Relaxed structures from a DFT study of Si3Ge (P-4m2) with B on 6.25% of the Ge sites (7.5×10²⁰ cm⁻³); ordered alloy, periodic array of neutral dopants, at the undoped r2SCAN lattice

They can include metastable forms, forms that only their symmetry keeps from distorting, and reference structures, such as a clean host or a free molecule. Many lattices were held, and may come from another functional.

A doped cell (1 B, 15 Ge and 48 Si atoms), relaxed in r2SCAN on the undoped crystal's lattice:
64
Lattice="0 0 -10.9852 7.7711 7.7711 5.4926 7.7711 -7.7711 -5.4926" pbc="T T T"
Si 7.771 -6.079 -15.252
Si 5.874 -5.86 -13.796
Si 9.669 -5.86 -13.796
Si 5.845 -3.918 -12.419
Si 9.697 -3.918 -12.419
Ge 7.771 -3.897 -10.989
Si 7.772 -5.829 -9.564
Si 3.887 -1.942 -9.591
Si 7.771 -1.948 -9.584
Si 11.656 -1.941 -9.591
Si 3.886 1.938 -9.591
Si 7.771 1.942 -9.584
Si 11.656 1.938 -9.591
Si 5.826 -1.947 -8.237
Si 9.716 -1.947 -8.237
Si 5.826 1.944 -8.237
Si 9.717 1.944 -8.237
Si 5.832 -3.886 -6.883
Si 9.71 -3.886 -6.883
Si 1.945 -0.002 -6.911
Si 5.826 -0.002 -6.89
Si 9.717 -0.001 -6.89
Si 13.597 -0.002 -6.911
Si 5.832 3.883 -6.883
Si 9.711 3.883 -6.884
Ge 7.771 -3.963 -5.469
Ge 3.864 -3.865 -5.491
Ge 3.876 -0.002 -5.485
Ge 7.771 -0.003 -5.485
Ge 11.666 -0.002 -5.485
Ge 3.864 3.86 -5.491
Ge 11.678 3.86 -5.49
Ge 7.771 3.959 -5.47
B 7.771 7.769 -5.49
Si 7.772 6.075 -4.267
Si 7.771 -1.976 -4.09
Si 3.855 -1.927 -4.055
Si 11.687 -1.927 -4.054
Si 3.855 1.923 -4.054
Si 11.687 1.923 -4.053
Si 7.771 1.972 -4.091
Si 5.873 5.857 -2.812
Si 9.669 5.857 -2.811
Si 1.913 -1.898 -2.677
Si 5.825 -1.947 -2.744
Si 9.717 -1.947 -2.744
Si 13.63 -1.899 -2.678
Si 1.912 1.895 -2.677
Si 5.825 1.944 -2.744
Si 9.716 1.944 -2.743
Si 13.63 1.896 -2.677
Si 5.797 -0.002 -1.397
Si 9.746 -0.002 -1.397
Si 5.846 3.915 -1.434
Si 9.697 3.915 -1.433
Si 1.693 -0.002 -1.221
Si 13.848 -0.002 -1.222
Ge 3.81 -0.001 -0.019
Ge 7.771 -0.003 -0.004
Ge 11.732 -0.001 -0.019
Ge 3.907 3.907 0.002
Ge 7.771 3.892 -0.002
Ge 7.771 7.768 0.002
Si 7.771 5.824 1.423
